Relaxed structures: amorphous SiO2/HfO2 with an oxide layer of 75% Ac and 25% Be

Each slab has the added oxide between SiO2 below and HfO2 above. Learned potentials melted, quenched and relaxed it. DFT then relaxed only its middle, for up to 12 steps.

A slab (Ac6Be2Hf24O107Si24), relaxed in r2SCAN:
163
Lattice="10.5 0 0 0 10.5 0 0 0 29" pbc="T T F"
O 0.8 4.905 5.113
O 2.121 7.28 5.097
O 3.674 9.359 5.402
O 4.831 1.484 5.506
O 0.813 2.128 5.458
O 10.127 7.461 5.468
O 3.021 3.514 5.574
Si 0.868 6.426 5.68
O 6.137 9.443 5.737
Si 1.425 3.586 5.861
O 0.05 10.174 5.871
Si 4.831 10.38 5.98
Si 3.241 7.932 6.069
O 5.405 4.219 6.247
Si 4.372 2.923 6.262
O 4.287 6.705 6.253
Si 9.913 8.779 6.421
O 6.742 6.724 6.489
Si 0.687 0.964 6.608
Si 6.857 8.357 6.733
O 8.355 8.876 6.651
Si 5.452 5.758 6.86
O 1.055 6.288 7.299
O 2.126 0.716 7.351
O 1.073 3.748 7.436
O 2.691 8.242 7.586
O 4.603 10.493 7.573
O 10.264 1.556 7.832
O 4.023 2.496 7.805
O 0.096 8.623 7.884
Si 3.498 0.993 8.203
Si 1.317 7.613 8.189
O 6.269 8.581 8.219
O 5.309 5.519 8.466
Si 0.381 2.865 8.591
O 9.613 3.666 9.172
O 6.941 3.606 9.382
O 1.522 7.163 9.735
Si 6.184 9.134 9.727
O 3.278 0.807 9.777
O 1.376 2.631 9.834
Si 5.977 4.856 9.77
O 6.252 0.207 10.105
Si 8.35 3.326 10.141
O 7.106 5.926 10.263
O 4.775 8.558 10.349
O 8.327 1.718 10.448
O 7.405 8.469 10.577
Si 2.332 1.678 10.769
O 4.851 4.537 10.828
Si 7.095 1.023 11.255
Si 1.653 6.772 11.304
Si 7.272 7.061 11.355
O 8.679 3.999 11.554
O 1.331 0.86 11.709
O 3.123 2.64 11.779
Be 4.37 3.534 11.822
Si 4.567 7.922 11.807
O 1.375 5.313 11.881
O 3.165 7.115 11.896
O 6.098 2.179 11.972
O 0.626 7.843 12.051
O 5.886 7.071 12.237
O 8.574 6.867 12.282
O 7.672 0.207 12.487
Ac 0.159 3.291 12.456
Si 9.847 7.506 12.996
O 4.443 9.041 12.996
O 4.754 3.754 13.435
Si 5.95 2.656 13.547
Ac 2.036 10.407 13.82
O 9.516 8.82 13.905
O 7.354 3.316 14.132
O 10.394 6.554 14.234
O 10.486 1.337 14.343
O 5.699 1.424 14.555
Ac 3.182 5.361 14.56
Si 4.936 8.689 14.559
Ac 8.146 0.359 14.694
O 0.699 4.059 14.925
O 6.497 8.956 14.911
O 4.629 7.153 14.959
Be 10.338 8.11 15.061
O 3.985 9.721 15.335
O 1.218 8.752 15.355
O 2.4 1.691 15.675
Si 7.635 3.729 15.711
O 8.181 5.288 15.833
Hf 10.241 5.454 16.042
Hf 0.522 2.183 16.06
O 8.88 2.799 16.163
O 9.717 7.625 16.417
O 6.252 3.54 16.531
O 1.618 6.245 16.494
Ac 4.532 1.031 16.67
Ac 7.293 7.577 16.722
O 3.777 4.93 17.042
O 0.061 0.61 17.345
Hf 1.218 8.179 17.25
O 6.933 0.078 17.48
O 0.662 3.766 17.569
O 2.694 9.489 17.726
O 6.402 5.853 18.125
Hf 5.251 4.172 18.23
Hf 2.143 5.133 18.234
O 10.24 5.866 18.254
O 3.313 3.201 18.762
O 10.489 8.678 18.849
O 5.821 2.377 18.932
O 2.264 7.119 18.904
O 8.901 2.04 19.1
Hf 10.326 0.292 19.248
Hf 7.171 0.98 19.152
O 5.084 8.079 19.341
Hf 10.093 3.673 19.431
O 8.055 7.528 19.378
Hf 3.265 8.865 19.475
O 4.319 0.213 19.823
O 0.968 2.03 19.756
Hf 9.836 6.993 19.802
Hf 6.297 6.706 19.907
Hf 2.919 1.803 20.059
O 1.252 4.769 20.111
O 5.006 5.088 20.114
O 8.489 10.22 20.123
O 8.667 4.966 20.154
O 1.667 10.201 20.161
O 3.148 3.366 21.718
O 6.646 3.368 21.72
O 10.147 3.362 21.722
O 3.148 8.614 21.734
O 6.646 8.615 21.734
O 10.147 8.611 21.732
O 3.148 0.64 21.921
O 6.651 0.64 21.923
O 10.148 0.635 21.926
O 3.147 5.892 21.919
O 6.653 5.892 21.923
O 10.15 5.89 21.919
Hf 1.398 4.777 22.204
Hf 4.899 4.78 22.204
Hf 8.4 4.778 22.207
Hf 1.4 10.025 22.217
Hf 4.898 10.027 22.217
Hf 8.397 10.025 22.219
Hf 3.15 2.116 23.303
Hf 6.649 2.116 23.304
Hf 10.149 2.111 23.306
Hf 3.149 7.359 23.313
Hf 6.651 7.361 23.315
Hf 10.15 7.358 23.313
O 1.399 0.968 23.735
O 4.899 0.969 23.734
O 8.399 0.966 23.739
O 1.401 3.406 23.674
O 4.895 3.408 23.674
O 8.395 3.404 23.676
O 1.398 6.212 23.735
O 4.899 6.213 23.733
O 8.404 6.211 23.737
O 1.399 8.653 23.689
O 4.897 8.653 23.689
O 8.394 8.652 23.69

A slab (Ac6Be2Hf24O107Si24), relaxed in r2SCAN:
163
Lattice="10.5 0 0 0 10.5 0 0 0 29" pbc="T T F"
O 8.537 1.519 5.112
O 7.627 9.33 5.148
O 7.318 6.586 5.214
O 9.685 7.836 5.344
O 8.149 4.062 5.386
O 0.241 3.421 5.454
O 1.026 5.926 5.618
Si 7.677 0.293 5.842
Si 9.214 2.897 5.771
O 5.529 4.662 5.758
Si 8.112 7.9 5.778
Si 7.079 5.138 5.948
O 2.837 4.144 6.006
Si 0.442 7.311 6.196
O 6.146 0.677 6.276
Si 1.261 4.443 6.255
O 1.574 8.473 6.462
Si 4.309 4.074 6.684
O 4.557 2.524 6.997
O 8.451 0.153 7.26
O 9.367 2.627 7.369
O 7.882 7.853 7.399
O 7.405 5.312 7.54
Si 5.653 1.527 7.595
O 10.353 6.924 7.647
O 3.285 7.091 7.76
Si 2.449 8.462 7.846
O 0.984 4.418 7.875
Si 8.473 1.536 8.129
O 4.376 4.827 8.119
O 7.002 2.208 8.198
O 3.362 9.729 8.194
Si 7.291 6.694 8.388
O 5.745 7.101 8.536
Si 10.467 5.552 8.63
Si 4.351 6.326 8.695
O 5.411 0.444 8.76
O 1.386 8.472 9.032
O 9.279 4.747 9.246
Si 4.015 0.018 9.448
O 8.951 1.155 9.635
O 7.906 6.989 9.825
O 3.545 1.443 10.047
O 3.86 6.303 10.246
O 0.339 6.466 10.261
O 5.422 3.389 10.439
Si 0.756 8.143 10.434
O 0.899 0.852 10.733
O 9.961 9.104 10.666
O 4.066 9.515 10.693
Si 9.927 0.304 10.75
Ac 7.792 3.431 10.8
Si 4.447 2.322 11.084
Si 7.522 6.882 11.405
O 6.133 6.04 11.503
O 1.849 8.361 11.583
Si 4.555 6.317 11.726
O 0.054 4.13 11.786
O 8.572 5.684 11.829
Si 10.223 5.672 11.767
Si 3.318 8.946 12.013
O 5.409 1.435 12.119
O 3.282 2.904 12.092
O 9.247 0.628 12.181
O 7.633 8.168 12.27
O 4.28 7.728 12.45
O 3.941 5.281 12.768
Ac 0.885 2.14 12.896
O 0.206 6.684 12.88
O 7.313 3.047 13.142
O 3.085 9.903 13.275
Si 3.647 3.841 13.409
Si 6.038 2.095 13.484
Ac 9.345 9.055 13.621
O 4.943 3.173 14.11
O 2.342 3.839 14.299
O 0.807 0.388 14.645
O 6.384 1.07 14.644
O 10.078 2.968 15.029
Hf 2.308 9.612 15.107
Ac 0.906 5.705 15.197
O 0.947 8.211 15.189
Ac 7.779 4.172 15.443
O 5.706 6.077 15.386
O 9.055 6.119 15.456
O 6.827 8.77 15.484
O 8.852 10.483 15.581
Si 5.758 7.633 15.894
O 4.185 8.192 16.031
Hf 10.267 1.35 16.254
Hf 7.05 0.339 16.395
O 2.827 0.512 16.379
Be 5.259 5.519 16.861
O 8.422 2.008 17.113
Ac 9.191 8.04 17.144
O 5.755 1.702 17.419
O 6.254 4.552 17.545
O 0.609 6.387 17.502
O 6.179 7.216 17.504
O 0.19 10.16 17.557
O 3.964 5.849 17.712
Hf 3.816 1.051 17.946
O 0.378 2.604 17.866
O 7.623 9.715 18.035
O 4.925 9.804 17.966
Hf 4.093 7.886 18.174
O 3.561 3.053 18.441
Be 3.626 4.706 18.806
O 2.416 8.581 18.8
O 8.608 6.388 18.885
Hf 9.008 2.513 19.091
Hf 5.932 2.866 19.174
Hf 6.762 5.89 19.178
O 2.3 0.937 19.305
Hf 0.958 9.859 19.34
Hf 1.59 2.901 19.448
O 2.155 4.874 19.411
Hf 0.408 6.09 19.366
O 7.614 3.985 19.483
Hf 6.313 10.048 19.451
O 7.431 1.364 19.571
O 5.335 8.002 19.82
O 10.404 8.089 19.826
O 4.952 1.071 19.88
O 10.254 1.132 19.947
O 10.239 4.189 19.858
O 4.991 4.62 19.863
O 1.028 2.764 21.532
O 6.275 2.769 21.511
O 1.026 6.268 21.535
O 6.274 6.273 21.514
O 1.028 9.771 21.533
O 6.273 9.779 21.51
O 3.746 2.771 21.715
O 9.001 2.765 21.719
O 3.744 6.272 21.711
O 9.001 6.269 21.722
O 3.744 9.772 21.713
O 9 9.768 21.717
Hf 4.863 1.022 21.994
Hf 10.118 1.017 22.014
Hf 4.862 4.522 21.995
Hf 10.115 4.517 22.016
Hf 4.861 8.024 21.992
Hf 10.117 8.02 22.016
Hf 2.283 2.768 23.114
Hf 7.523 2.767 23.1
Hf 2.283 6.27 23.114
Hf 7.524 6.27 23.101
Hf 2.283 9.77 23.115
Hf 7.524 9.771 23.098
O 0.987 1.021 23.491
O 3.432 1.019 23.531
O 6.231 1.026 23.47
O 8.673 1.016 23.533
O 0.986 4.519 23.491
O 3.43 4.521 23.529
O 6.23 4.524 23.468
O 8.67 4.517 23.532
O 0.987 8.021 23.491
O 3.431 8.02 23.53
O 6.231 8.029 23.464
O 8.671 8.02 23.534

A slab (Ac6Be2Hf24O107Si24), relaxed in r2SCAN:
163
Lattice="10.5 0 0 0 10.5 0 0 0 29" pbc="T T F"
O 0.289 7.352 5.16
O 8.168 8.371 5.159
O 7.539 0.433 5.318
O 5.524 9.154 5.29
O 8.546 5.795 5.368
O 2.95 8.216 5.365
O 7.878 3.098 5.694
Si 9.219 7.242 5.693
Si 7.068 9.426 5.76
O 3.415 0.221 6.021
Si 4.06 9.236 6.019
O 9.895 1.526 6.087
O 10.325 4.081 6.065
Si 1.636 7.568 6.086
Si 8.265 1.59 6.195
O 1.94 2.366 6.213
Si 8.732 4.411 6.186
Si 0.412 2.685 6.63
O 2.099 6.208 6.859
Si 2.875 1.327 7.064
O 9.375 7.399 7.31
O 1.203 8.597 7.276
O 7.112 9.356 7.392
O 4.313 8.902 7.571
O 4.19 2.051 7.71
O 8.316 4.594 7.73
O 7.849 1.303 7.774
O 9.588 9.929 8.024
Si 10.303 8.498 8.074
O 1.874 0.763 8.254
O 0.317 2.795 8.259
O 5.764 4.244 8.259
O 3.12 4.274 8.284
Si 2.657 5.803 8.334
Si 8.041 10.284 8.36
Si 4.426 3.384 8.613
Si 7.12 4.842 8.68
O 3.954 6.67 8.79
Si 4.426 8.221 9.059
Si 0.943 1.667 9.312
O 1.423 5.922 9.339
O 10.425 8.033 9.616
O 6.005 8.062 9.565
O 7.286 5.819 9.838
O 7.665 10.454 9.928
O 4.676 3.028 10.128
O 0.015 0.735 10.193
O 3.569 8.911 10.187
O 1.805 2.558 10.357
Si 0.743 6.819 10.461
Si 6.532 7.053 10.729
O 7.827 2.454 11.225
O 10.054 5.988 11.161
Si 7.289 0.879 11.268
O 5.673 1.026 11.468
O 7.9 7.499 11.544
O 1.626 7.665 11.474
Be 3.037 8.422 11.542
Si 4.904 2.45 11.618
O 5.414 6.471 11.63
Si 2.107 3.104 11.841
Ac 9.978 9.577 11.783
O 2.357 4.665 11.872
Si 8.899 6.341 12.246
O 3.477 2.282 12.32
O 5.812 3.567 12.387
O 7.871 0.04 12.494
Si 7.467 3.445 12.541
O 8.078 4.968 12.467
O 1.034 2.613 13.016
O 3.571 8.444 12.965
Ac 3.831 5.874 13.285
O 9.595 7.156 13.434
O 7.873 2.77 13.895
O 0.309 9.23 13.938
Si 1.406 2.843 14.585
O 2.494 4.049 14.802
Ac 6.546 10.152 14.818
Si 9.989 8.091 14.893
Ac 2.657 9.534 14.872
O 4.99 1.604 15.023
O 2.164 1.57 15.316
O 5.131 4.604 15.359
O 8.623 8.839 15.37
O 6.338 7.388 15.484
O 0.192 3.072 15.658
O 3.257 6.681 15.654
O 9.531 6.574 15.823
Hf 4.158 2.989 16.004
O 0.786 8.227 16.079
Ac 7.806 3.395 16.173
O 4.524 9.515 16.34
O 7.617 1.026 16.383
Hf 5.058 6.342 16.464
Ac 1.114 5.613 16.68
Hf 7.968 7.394 16.867
Hf 1.091 1.75 17.231
O 6.878 5.586 17.343
O 2.189 0.091 17.525
O 10.116 0.476 17.486
O 2.556 3.371 17.549
O 6.905 9.051 17.496
O 5.506 3.088 17.596
O 9.567 4.285 17.799
O 9.356 8.657 17.983
Hf 0.835 9.202 17.967
Hf 8.129 0.167 18.079
Hf 5.05 9.419 18.192
O 4.666 7.27 18.253
O 1.762 7.352 18.477
O 5.956 0.624 18.733
Be 7.404 5.497 18.818
O 8.144 2.033 18.974
O 8.124 6.808 18.989
O 0.764 2.31 19.173
Hf 5.97 2.471 19.419
Hf 9.536 3.466 19.521
Hf 2.479 3.488 19.622
Hf 3.243 7.223 19.725
O 7.525 4.382 19.884
O 3.665 5.186 19.88
O 3.94 9.117 19.891
O 0.438 9.261 19.949
O 4.085 2.47 19.965
O 0.682 4.72 20.041
Hf 9.15 8.2 19.957
O 7.88 9.697 19.995
O 2.353 1.155 21.621
O 5.85 1.152 21.62
O 9.353 1.15 21.62
O 2.346 6.404 21.616
O 5.852 6.401 21.617
O 9.355 6.401 21.617
O 2.351 3.877 21.811
O 5.853 3.876 21.811
O 9.352 3.872 21.807
O 2.353 9.129 21.812
O 5.852 9.125 21.809
O 9.352 9.125 21.808
Hf 0.601 4.995 22.099
Hf 4.102 4.993 22.099
Hf 7.604 4.992 22.1
Hf 0.603 10.245 22.103
Hf 4.103 10.246 22.104
Hf 7.603 10.243 22.102
Hf 2.352 2.41 23.204
Hf 5.852 2.408 23.203
Hf 9.352 2.408 23.202
Hf 2.35 7.658 23.2
Hf 5.851 7.658 23.199
Hf 9.352 7.657 23.2
O 0.602 1.117 23.575
O 4.103 1.118 23.576
O 7.602 1.117 23.571
O 0.6 3.559 23.629
O 4.101 3.56 23.629
O 7.603 3.559 23.63
O 0.602 6.366 23.573
O 4.098 6.368 23.567
O 7.604 6.366 23.57
O 0.601 8.809 23.629
O 4.102 8.808 23.629
O 7.601 8.807 23.628

A slab (Ac6Be2Hf24O107Si24), relaxed in r2SCAN:
163
Lattice="10.5 0 0 0 10.5 0 0 0 29" pbc="T T F"
O 8.62 4.161 5.106
O 5.714 4.137 5.299
O 0.747 5.16 5.264
O 2.702 7.331 5.392
O 5.277 7.773 5.578
O 3.892 2.138 5.726
O 7.341 6.293 5.715
Si 7.195 4.681 5.777
Si 10.064 4.243 5.926
O 3.81 9.864 5.904
O 3.202 4.806 6.015
Si 2.022 5.938 5.981
Si 4.367 3.67 6.149
Si 3.845 8.242 6.146
O 0.061 2.708 6.275
Si 6.628 7.547 6.432
O 7.486 8.92 6.364
O 9.301 0.423 6.545
Si 3.911 0.792 6.684
Si 8.727 9.537 7.196
O 7.202 4.192 7.315
O 9.757 8.275 7.278
Si 9.943 1.676 7.399
O 9.688 4.899 7.377
O 1.394 6.51 7.364
O 2.667 0.768 7.695
O 5.21 1.019 7.68
O 4.679 3.568 7.738
O 3.847 7.892 7.75
O 6.277 7.185 7.999
Si 0.535 7.675 8.084
Si 8.517 4.153 8.234
O 1.433 8.998 8.328
O 8.979 2.593 8.351
O 0.371 0.977 8.531
O 8.257 10.079 8.646
Si 1.675 0.043 8.732
Si 5.148 2.332 8.667
Si 4.896 7.31 8.857
O 6.487 2.525 9.445
O 0.403 7.11 9.639
O 3.883 2.264 9.676
O 8.261 4.355 9.85
O 4.571 6.001 9.77
O 5.093 8.545 9.896
O 2.331 0.103 10.185
Si 8.379 10.498 10.207
Si 7.564 2.938 10.556
Si 3.428 1.151 10.733
O 8.447 1.57 10.691
O 9.751 9.816 10.655
O 7.114 9.855 10.985
O 4.803 0.423 11.116
Si 1.098 7.064 11.142
Si 5.549 9.489 11.111
O 2.709 6.745 11.344
Si 4.109 5.836 11.385
O 6.996 3.425 11.946
O 3.573 4.346 11.877
O 2.708 1.865 11.96
O 0.299 5.989 12.032
O 0.991 8.498 11.992
Si 10.031 9.308 12.19
Ac 8.376 5.837 12.329
O 5.314 6.118 12.401
O 5.172 8.845 12.507
O 8.985 8.163 12.566
Si 2.942 3.215 12.833
O 10.133 0.203 13.043
O 1.488 3.541 13.404
O 9.155 3.392 13.655
Hf 0.2 1.996 13.809
Ac 6.78 2.121 14.083
O 3.96 2.651 14.056
Si 4.833 9.043 14.087
O 4.412 0.134 14.254
Ac 1.439 6.798 14.306
O 3.726 7.966 14.527
O 1.835 1.049 14.624
O 8.815 6.064 14.649
O 6.254 8.772 14.818
Si 3.394 1.254 14.902
Ac 5.245 5.881 15.064
O 8.83 9.26 15.228
O 7.032 4.016 15.318
Be 7.382 9.718 15.294
O 3.015 5.27 15.387
O 9.975 2.196 15.651
Hf 9.137 4.152 15.661
O 0.536 4.919 15.793
O 7.11 0.529 16.059
Hf 8.643 7.492 16.09
Be 1.985 4.53 16.212
O 0.291 7.593 16.372
O 3.683 1.382 16.461
O 6.773 6.705 16.735
Ac 10.142 0.241 17.115
O 9.124 5.883 17.36
O 8.486 3.571 17.638
O 8.328 8.92 17.731
O 1.85 4.421 17.761
Hf 0.661 6.162 17.8
O 5.037 9.454 17.796
O 1.817 10.005 17.928
O 5.317 4.673 17.964
Hf 6.795 0.025 18.084
Hf 7.258 5.203 18.106
Hf 3.634 0.37 18.224
O 2.365 7.168 18.479
O 5.541 1.475 18.634
O 8.367 1.065 18.746
O 0.282 2.043 18.829
O 3.212 2.024 19.303
O 10.418 7.218 19.319
Ac 4.875 7.518 19.259
Hf 8.978 2.805 19.428
Hf 1.678 3.342 19.445
Hf 4.997 3.28 19.409
O 7.276 6.672 19.472
Hf 1.511 8.698 19.471
Hf 8.618 8.187 19.585
O 6.996 3.943 19.855
O 10.406 4.356 19.931
O 6.946 9.456 19.916
O 10.261 9.635 19.942
O 3.442 4.478 20.023
O 3.36 9.533 19.955
O 1.65 3.123 21.597
O 5.149 3.128 21.594
O 8.657 3.122 21.596
O 1.654 8.372 21.604
O 5.153 8.376 21.602
O 8.662 8.371 21.605
O 1.649 0.4 21.8
O 5.151 0.402 21.794
O 8.654 0.398 21.798
O 1.652 5.65 21.797
O 5.153 5.654 21.79
O 8.654 5.651 21.794
Hf 3.403 4.54 22.078
Hf 6.902 4.541 22.077
Hf 10.403 4.537 22.082
Hf 3.4 9.788 22.087
Hf 6.901 9.789 22.086
Hf 10.403 9.786 22.091
Hf 1.65 1.877 23.184
Hf 5.15 1.878 23.178
Hf 8.652 1.875 23.183
Hf 1.653 7.123 23.189
Hf 5.155 7.124 23.184
Hf 8.656 7.122 23.188
O 6.899 3.171 23.548
O 3.401 0.732 23.609
O 6.899 0.731 23.607
O 10.4 0.729 23.613
O 3.4 3.172 23.553
O 10.401 3.171 23.558
O 3.406 5.977 23.606
O 6.903 5.978 23.605
O 10.402 5.976 23.61
O 3.402 8.42 23.561
O 6.904 8.42 23.558
O 10.406 8.418 23.567

A slab (Ac6Be2Hf24O107Si24), relaxed in r2SCAN:
163
Lattice="10.5 0 0 0 10.5 0 0 0 29" pbc="T T F"
O 6.755 5.609 5.109
O 3.919 6.022 5.1
O 9.316 6.219 5.117
O 10.026 8.776 5.116
O 8.464 3.611 5.284
O 1.366 6.71 5.282
O 8.96 0.891 5.498
Si 8.218 5.173 5.683
Si 10.4 7.28 5.684
O 2.693 2.35 5.796
Si 5.292 5.45 5.783
O 5.055 3.831 5.851
O 0.951 0.298 5.964
Si 9.948 10.167 5.966
Si 2.692 6.386 6.134
Si 8.991 2.382 6.203
O 4.995 1.237 6.491
Si 4.161 2.634 6.468
O 0.071 2.704 6.475
Si 1.38 1.749 6.562
O 3.12 7.67 7.028
O 5.401 6.365 7.15
O 5.299 9.043 7.102
O 2.547 5.173 7.227
O 8.339 5.241 7.302
O 10.437 7.407 7.315
O 9.418 9.768 7.464
Si 5.199 0.071 7.617
O 8.08 2.36 7.557
Si 4.609 7.704 7.685
O 3.86 3.095 7.99
O 1.715 1.569 8.125
O 6.625 0.3 8.325
Si 9.597 8.398 8.314
O 3.906 0.121 8.595
Si 3.162 4.442 8.555
O 8.208 7.57 8.583
Si 8.342 5.941 8.743
Si 7.318 1.719 8.832
Si 2.605 0.796 9.226
O 6.266 2.896 9.305
O 4.62 7.718 9.255
O 4.439 4.954 9.411
O 9.75 5.437 9.445
O 7.067 5.447 9.612
O 1.957 4.254 9.708
O 10.14 8.651 9.79
O 1.83 10.018 9.832
Si 5.892 4.355 9.896
O 8.297 1.434 10.071
Si 0.307 4.593 10.373
O 2.849 1.8 10.465
O 10.352 3.039 10.475
Si 0.567 9.563 10.738
Be 2.656 3.219 10.921
O 10.385 0.457 11.224
Si 9.466 1.82 11.152
Ac 5.521 7.852 11.379
O 5.71 4.376 11.498
O 0.633 5.328 11.729
O 4.671 9.833 11.664
O 1.159 8.772 11.992
O 3.266 3.607 12.251
O 3.891 6.182 12.437
Si 4.442 4.674 12.502
Ac 2.885 0.166 12.578
O 9.023 2.243 12.61
O 6.964 9.004 13.305
O 7.186 6.421 13.444
Ac 1.529 6.811 13.425
Be 7.9 7.805 13.583
O 9.392 8.18 13.879
O 5.215 4.506 13.973
O 3.237 8.511 14.113
O 6.358 1.192 14.164
Si 6.696 10.145 14.441
O 0.353 0.09 14.456
Si 6.341 5.602 14.544
O 3.067 1.207 14.698
Si 9.678 9.521 14.756
Ac 8.876 2.433 14.958
O 8.289 10.339 15.036
O 5.601 9.552 15.496
O 7.222 4.712 15.602
O 5.593 6.617 15.587
Ac 4.992 2.297 15.847
O 0.226 6.246 15.834
Hf 4.077 8.191 15.779
Hf 1.737 0.707 16.005
O 2.869 6.503 16.06
O 10.15 8.913 16.204
O 0.47 2.234 16.395
Si 9.856 7.352 16.602
O 7.362 2.063 16.819
O 2.563 9.391 16.816
O 8.315 7.127 16.964
O 2.953 1.869 17.165
Hf 6.667 5.801 17.382
Hf 1.706 5.942 17.524
O 5.552 4.185 17.933
O 0.278 4.368 18.047
O 5.244 0.749 18.062
O 0.203 7.449 18.054
O 5.625 7.394 18.107
O 0.882 0.541 18.327
Hf 1.564 2.739 18.289
O 2.824 4.464 18.374
Hf 7.06 1.433 18.584
Hf 1.545 9.051 18.583
O 2.674 7.26 18.767
O 8.291 10.358 18.919
O 7.979 5.431 18.976
O 8.537 2.43 19.533
Hf 4.438 4.021 19.583
Hf 9.534 4.329 19.649
Ac 8.567 7.813 19.614
Hf 4.213 0.693 19.728
Hf 9.872 0.782 19.726
Hf 4.459 7.764 19.675
O 3.071 9.538 19.724
O 3.107 2.352 19.753
O 5.679 2.337 20.135
O 0.435 2.549 20.111
O 5.131 5.881 20.222
O 0.14 9.373 20.151
O 5.598 9.399 20.229
O 10.496 5.925 20.279
O 4.302 0.663 21.836
O 9.552 0.668 21.834
O 4.306 4.163 21.837
O 9.555 4.169 21.835
O 4.307 7.668 21.839
O 9.559 7.661 21.837
O 1.577 0.662 22.03
O 6.826 0.664 22.033
O 1.58 4.163 22.032
O 6.83 4.164 22.031
O 1.585 7.662 22.03
O 6.832 7.662 22.032
Hf 0.463 2.413 22.317
Hf 5.712 2.414 22.32
Hf 0.465 5.914 22.321
Hf 5.716 5.913 22.321
Hf 0.465 9.411 22.317
Hf 5.713 9.412 22.321
Hf 3.048 0.661 23.419
Hf 8.297 0.663 23.418
Hf 3.048 4.161 23.42
Hf 8.3 4.163 23.42
Hf 3.051 7.662 23.422
Hf 8.302 7.662 23.421
O 1.899 2.411 23.846
O 4.339 2.413 23.789
O 7.149 2.415 23.848
O 9.59 2.416 23.786
O 4.343 5.91 23.79
O 7.152 5.913 23.849
O 9.593 5.913 23.792
O 1.9 9.411 23.846
O 4.343 9.414 23.794
O 7.151 9.412 23.847
O 9.592 9.415 23.785
O 1.901 5.913 23.85

A slab (Ac6Be2Hf24O107Si24), relaxed in r2SCAN:
163
Lattice="10.5 0 0 0 10.5 0 0 0 29" pbc="T T F"
O 10.09 9.16 5.147
O 9.346 1.275 5.231
O 10.116 6.56 5.216
O 9.196 4.045 5.363
O 2.081 8.043 5.456
Si 0.441 7.893 5.728
O 7.469 5.895 5.897
Si 9.2 10.285 5.923
Si 9.087 5.543 6.008
O 4.703 9.292 6.047
O 7.614 9.796 6.019
O 5.853 1.203 6.213
Si 9.341 2.633 6.152
O 4.55 5.86 6.204
Si 3.198 8.731 6.529
Si 6.062 10.117 6.558
O 5.995 3.833 6.674
Si 6.083 5.442 6.67
O 8.076 2.392 7.132
O 0.166 2.857 7.054
O 2.293 9.936 7.123
Si 6.465 2.39 7.156
O 10.027 10.475 7.328
Si 3.392 6.002 7.405
O 0.282 7.858 7.37
O 1.754 5.787 7.471
O 9.614 5.577 7.585
O 3.493 7.612 7.681
Si 1.002 10.329 8.023
O 6.267 6.156 8.113
Si 0.398 6.431 8.18
O 6.15 9.936 8.175
O 3.85 4.76 8.375
O 1.461 1.271 8.604
Si 0.568 2.601 8.596
O 6.029 2.026 8.674
Si 6.334 0.56 9.334
O 1.558 3.686 9.327
O 0.867 9.437 9.367
O 9.758 2.583 9.537
O 7.951 0.538 9.607
Si 3.014 4.29 9.706
Si 6.59 6.163 9.72
O 0.27 6.53 9.758
O 8.197 6.223 9.931
Si 8.99 1.443 10.39
O 5.909 7.388 10.45
O 6.13 4.763 10.48
O 3.952 3.322 10.622
O 5.546 0.268 10.668
O 2.689 5.561 10.693
Si 9.449 6.864 10.702
O 9.335 8.488 10.785
Si 0.14 9.496 10.81
O 10.094 0.512 11.085
O 8.289 2.321 11.547
Si 5.163 3.99 11.509
O 1.099 9.135 12.002
O 9.695 6.196 12.132
Ac 5.681 8.947 12.086
Si 3.194 6.08 12.158
O 3.606 7.606 12.286
O 5.929 2.927 12.461
O 4.427 5.031 12.573
Si 7.309 2.159 12.839
Ac 0.025 4.18 12.774
O 2.038 5.84 13.314
O 7.161 0.71 13.501
O 8.266 3.12 13.807
Ac 1.901 8.571 14.021
O 1.828 3.136 14.097
O 4.446 9.001 14.427
O 3.253 0.826 14.462
O 6.992 7.351 14.551
Si 2.018 1.77 14.946
O 0.7 0.881 15.064
Be 5.513 8.054 15.092
O 9.611 4.854 15.185
Si 8.409 3.79 15.299
O 6.947 4.571 15.441
Ac 3.126 4.882 15.396
O 4.974 6.468 15.505
Si 6.574 6.16 15.585
O 10.085 9.168 15.632
Ac 8.056 0.074 15.784
Hf 4.246 10.358 15.947
O 8.692 2.513 16.269
O 1.845 6.804 16.28
O 5.961 9.05 16.272
Be 0.591 10.325 16.251
O 5.541 1.441 16.401
O 2.574 2.347 16.428
O 2.289 9.644 16.432
Ac 9.657 7.149 16.762
O 7.116 6.559 17.086
O 10.407 0.575 17.604
Hf 2.498 7.92 17.831
O 4.221 4.034 17.873
Hf 5.959 2.632 17.954
O 7.863 8.988 18.043
O 4.219 9.381 17.964
O 7.684 3.827 18.105
O 4.285 6.853 18.133
Hf 5.997 8.049 18.14
O 0.688 3.48 18.224
O 0.628 8.468 18.237
O 7.43 1.268 18.41
Hf 9.361 2.365 18.352
Hf 2.628 2.608 18.415
O 4.512 1.649 18.968
O 9.501 6.025 19.027
O 2.15 6.201 19.166
O 2.16 0.924 19.352
Hf 0.527 10.085 19.427
Hf 4.295 5.327 19.493
Hf 0.638 4.993 19.622
Hf 7.716 5.13 19.591
O 6.179 6.445 19.63
Hf 7.901 10.196 19.635
Hf 3.965 10.357 19.681
O 9.51 1.019 19.862
O 5.926 9.322 19.946
O 5.891 3.868 19.983
O 2.467 9.002 20.023
O 9.367 3.704 20.096
O 2.558 3.83 20.065
O 9.43 8.989 20.168
O 0.678 4.963 21.712
O 4.194 4.96 21.713
O 7.683 4.965 21.715
O 0.683 10.215 21.714
O 4.195 10.21 21.719
O 7.695 10.214 21.716
O 0.684 2.439 21.905
O 4.187 2.434 21.903
O 7.684 2.438 21.907
O 0.689 7.689 21.901
O 4.192 7.686 21.906
O 7.69 7.688 21.912
Hf 2.435 3.553 22.193
Hf 5.936 3.557 22.197
Hf 9.433 3.557 22.195
Hf 2.44 8.805 22.198
Hf 5.942 8.805 22.201
Hf 9.44 8.809 22.198
Hf 0.684 0.972 23.297
Hf 4.188 0.972 23.298
Hf 7.687 0.972 23.298
Hf 0.686 6.223 23.292
Hf 4.189 6.219 23.295
Hf 7.689 6.22 23.299
O 2.436 2.121 23.723
O 5.933 2.123 23.727
O 9.434 2.124 23.725
O 2.436 4.93 23.657
O 5.938 4.93 23.671
O 9.433 4.931 23.667
O 2.437 7.37 23.723
O 5.937 7.372 23.728
O 9.442 7.372 23.725
O 2.437 10.181 23.665
O 5.943 10.181 23.669
O 9.44 10.181 23.672
